Relaxed structures from a DFT study of SiMe3Cl adsorbed on bare GaAs(110)

They can include metastable forms and reference structures, such as a clean host or a free molecule. Learned potentials proposed many of the starting structures, and made any amorphous part.

A slab (As30C3ClGa30H9Si), relaxed in r2SCAN+rVV10 with the first 24 atoms held:
74
Lattice="11.9803 0 0 0 11.2952 0 0 0 29" pbc="T T F"
As 1.997 1.584 5
As 5.99 1.583 5.001
As 9.984 1.584 5
As 1.997 7.231 5
As 5.99 7.231 5
As 9.984 7.231 5
Ga 0 0.397 5.671
Ga 3.993 0.396 5.671
Ga 7.987 0.396 5.671
Ga 0 6.044 5.671
Ga 3.993 6.044 5.671
Ga 7.987 6.044 5.671
Ga 1.996 2.787 7.159
Ga 5.99 2.787 7.159
Ga 9.984 2.787 7.159
As 0 4.211 7.239
As 3.993 4.21 7.239
As 7.987 4.21 7.239
Ga 1.997 8.434 7.158
Ga 5.99 8.434 7.159
Ga 9.984 8.434 7.158
As 0 9.858 7.238
As 3.994 9.858 7.238
As 7.987 9.858 7.238
Ga 3.99 0.007 9.225
Ga 7.99 0.003 9.228
Ga 11.979 0.002 9.229
As 1.993 1.439 9.233
As 5.99 1.436 9.236
As 9.984 1.439 9.235
Ga 3.997 5.64 9.235
Ga 7.989 5.638 9.24
Ga 11.977 5.64 9.236
As 1.996 7.069 9.228
As 5.993 7.074 9.226
As 9.984 7.075 9.23
As 3.999 4.209 11.238
As 7.985 4.231 11.243
As 11.975 4.213 11.24
As 3.989 9.849 11.2
As 7.996 9.851 11.209
As 11.979 9.852 11.213
Ga 1.996 2.793 11.307
Ga 6.005 2.791 11.311
Ga 9.972 2.795 11.311
Ga 1.992 8.432 11.289
Ga 5.994 8.443 11.282
Ga 9.987 8.421 11.305
Ga 0.008 0.386 12.778
Ga 3.988 0.373 12.77
Ga 8.004 0.378 12.781
Ga 3.988 6.064 12.782
Ga 11.963 6.054 12.804
Ga 7.966 5.981 12.931
As 5.99 1.536 13.449
As 5.972 7.277 13.431
As 2.004 1.57 13.459
As 9.995 1.566 13.462
As 1.988 7.241 13.457
As 9.976 7.249 13.466
H 4.768 3.874 14.892
Cl 7.992 4.365 15.042
H 4.487 5.532 15.497
C 4.801 4.523 15.771
H 4.075 4.131 16.49
Si 6.489 4.535 16.547
H 6.77 6.967 16.741
H 6.617 2.12 16.98
C 6.847 6.124 17.429
C 6.782 3.02 17.576
H 7.847 6.125 17.864
H 7.8 2.992 17.967
H 6.122 6.278 18.234
H 6.089 3.001 18.421

A slab (As30C3ClGa30H9Si), relaxed in r2SCAN+rVV10 with the first 24 atoms held:
74
Lattice="11.9803 0 0 0 11.2952 0 0 0 29" pbc="T T F"
As 1.997 1.584 5
As 5.99 1.583 5.001
As 9.984 1.584 5
As 1.997 7.231 5
As 5.99 7.231 5
As 9.984 7.231 5
Ga 0 0.397 5.671
Ga 3.993 0.396 5.671
Ga 7.987 0.396 5.671
Ga 0 6.044 5.671
Ga 3.993 6.044 5.671
Ga 7.987 6.044 5.671
Ga 1.996 2.787 7.159
Ga 5.99 2.787 7.159
Ga 9.984 2.787 7.159
As 0 4.211 7.239
As 3.993 4.21 7.239
As 7.987 4.21 7.239
Ga 1.997 8.434 7.158
Ga 5.99 8.434 7.159
Ga 9.984 8.434 7.158
As 0 9.858 7.238
As 3.994 9.858 7.238
As 7.987 9.858 7.238
Ga 3.989 0.006 9.225
Ga 7.99 0.003 9.228
Ga 11.978 0.002 9.23
As 1.993 1.439 9.233
As 5.99 1.434 9.234
As 9.983 1.439 9.235
Ga 3.997 5.64 9.235
Ga 7.988 5.637 9.241
Ga 11.977 5.639 9.236
As 1.996 7.069 9.228
As 5.993 7.074 9.226
As 9.984 7.074 9.23
As 3.998 4.209 11.238
As 7.984 4.229 11.244
As 11.975 4.212 11.24
As 3.988 9.847 11.198
As 7.997 9.848 11.208
As 11.978 9.85 11.213
Ga 1.996 2.793 11.307
Ga 6.003 2.789 11.308
Ga 9.971 2.794 11.312
Ga 1.992 8.431 11.29
Ga 5.993 8.442 11.284
Ga 9.987 8.418 11.306
Ga 0.007 0.384 12.779
Ga 3.986 0.37 12.768
Ga 8.006 0.374 12.779
Ga 3.986 6.064 12.783
Ga 11.963 6.052 12.805
Ga 7.962 5.98 12.932
As 5.991 1.531 13.443
As 5.971 7.276 13.434
As 2.004 1.569 13.459
As 9.995 1.565 13.463
As 1.987 7.24 13.457
As 9.975 7.245 13.468
H 4.755 3.897 14.788
Cl 7.989 4.368 15.06
H 4.49 5.518 15.499
C 4.774 4.485 15.709
H 4.023 4.059 16.38
Si 6.441 4.408 16.527
H 6.53 1.965 16.764
H 6.731 6.813 16.934
C 6.695 2.811 17.434
C 6.78 5.914 17.552
H 7.706 2.737 17.839
H 7.765 5.869 18.018
H 5.987 2.733 18.264
H 6.03 6.007 18.343

A slab (As30C3ClGa30H9Si), relaxed in r2SCAN+rVV10 with the first 24 atoms held:
74
Lattice="11.9803 0 0 0 11.2952 0 0 0 29" pbc="T T F"
As 1.997 1.584 5
As 5.99 1.583 5.001
As 9.984 1.584 5
As 1.997 7.231 5
As 5.99 7.231 5
As 9.984 7.231 5
Ga 0 0.397 5.671
Ga 3.993 0.396 5.671
Ga 7.987 0.396 5.671
Ga 0 6.044 5.671
Ga 3.993 6.044 5.671
Ga 7.987 6.044 5.671
Ga 1.996 2.787 7.159
Ga 5.99 2.787 7.159
Ga 9.984 2.787 7.159
As 0 4.211 7.239
As 3.993 4.21 7.239
As 7.987 4.21 7.239
Ga 1.997 8.434 7.158
Ga 5.99 8.434 7.159
Ga 9.984 8.434 7.158
As 0 9.858 7.238
As 3.994 9.858 7.238
As 7.987 9.858 7.238
As 1.996 1.426 9.23
As 5.987 1.427 9.226
As 9.984 1.421 9.228
Ga 0.001 5.65 9.231
Ga 3.989 5.651 9.228
Ga 7.991 5.654 9.225
As 1.997 7.088 9.235
As 5.99 7.082 9.234
As 9.986 7.087 9.233
Ga 0.002 11.286 9.236
Ga 3.992 11.286 9.24
Ga 7.983 11.288 9.235
As 0.001 4.203 11.213
As 3.982 4.203 11.209
As 7.99 4.2 11.2
As 0.004 9.86 11.24
As 3.995 9.878 11.243
As 7.981 9.858 11.237
Ga 1.993 2.771 11.305
Ga 5.985 2.795 11.282
Ga 9.988 2.784 11.29
Ga 2.007 8.442 11.311
Ga 5.976 8.438 11.307
Ga 9.983 8.441 11.307
Ga 0.016 0.406 12.805
Ga 7.99 0.417 12.784
Ga 3.973 6.025 12.78
Ga 7.992 6.02 12.768
Ga 11.972 6.031 12.779
Ga 4.014 0.335 12.93
As 6.006 1.631 13.433
As 5.988 7.183 13.444
As 2.003 1.601 13.468
As 9.992 1.593 13.458
As 1.983 7.215 13.462
As 9.975 7.216 13.459
H 7.218 9.563 14.803
Cl 3.982 10.02 15.056
H 7.469 11.184 15.517
C 7.191 10.149 15.725
H 7.942 9.727 16.4
Si 5.52 10.065 16.533
H 5.438 7.622 16.774
H 5.221 1.174 16.939
C 5.265 8.468 17.441
C 5.171 0.275 17.556
H 4.252 8.392 17.837
H 4.184 0.228 18.018
H 5.967 8.395 18.276
H 5.917 0.369 18.35

A slab (As30C3ClGa30H9Si), relaxed in r2SCAN+rVV10 with the first 24 atoms held:
74
Lattice="11.9803 0 0 0 11.2952 0 0 0 29" pbc="T T F"
As 1.997 1.584 5
As 5.99 1.583 5.001
As 9.984 1.584 5
As 1.997 7.231 5
As 5.99 7.231 5
As 9.984 7.231 5
Ga 0 0.397 5.671
Ga 3.993 0.396 5.671
Ga 7.987 0.396 5.671
Ga 0 6.044 5.671
Ga 3.993 6.044 5.671
Ga 7.987 6.044 5.671
Ga 1.996 2.787 7.159
Ga 5.99 2.787 7.159
Ga 9.984 2.787 7.159
As 0 4.211 7.239
As 3.993 4.21 7.239
As 7.987 4.21 7.239
Ga 1.997 8.434 7.158
Ga 5.99 8.434 7.159
Ga 9.984 8.434 7.158
As 0 9.858 7.238
As 3.994 9.858 7.238
As 7.987 9.858 7.238
Ga 3.997 0.003 9.227
Ga 7.985 0.002 9.23
Ga 11.976 0.007 9.225
As 1.997 1.435 9.235
As 5.99 1.44 9.235
As 9.98 1.439 9.233
Ga 0.004 5.641 9.235
Ga 3.995 5.637 9.241
Ga 7.984 5.639 9.236
As 2 7.074 9.226
As 5.99 7.074 9.231
As 9.983 7.069 9.228
As 0.005 4.21 11.238
As 3.991 4.23 11.245
As 7.982 4.213 11.241
As 4.004 9.85 11.208
As 11.976 9.849 11.199
As 7.985 9.851 11.213
Ga 2.01 2.79 11.309
Ga 5.978 2.795 11.312
Ga 9.983 2.794 11.307
Ga 2 8.443 11.282
Ga 5.994 8.419 11.306
Ga 9.979 8.432 11.289
Ga 4.013 0.376 12.779
Ga 7.995 0.385 12.779
Ga 11.974 0.372 12.769
Ga 7.97 6.053 12.805
Ga 11.974 6.066 12.782
Ga 3.971 5.982 12.932
As 1.998 1.533 13.445
As 1.978 7.278 13.432
As 6.002 1.566 13.463
As 9.991 1.57 13.459
As 5.983 7.247 13.467
As 9.974 7.242 13.457
H 0.779 3.921 14.773
Cl 3.999 4.379 15.063
H 0.47 5.528 15.499
C 0.78 4.501 15.7
H 0.036 4.048 16.363
Si 2.446 4.459 16.524
H 2.548 2.025 16.832
H 2.723 6.876 16.862
C 2.704 2.89 17.479
C 2.776 5.995 17.505
H 3.712 2.834 17.891
H 3.76 5.97 17.974
H 1.99 2.832 18.305
H 2.024 6.108 18.291
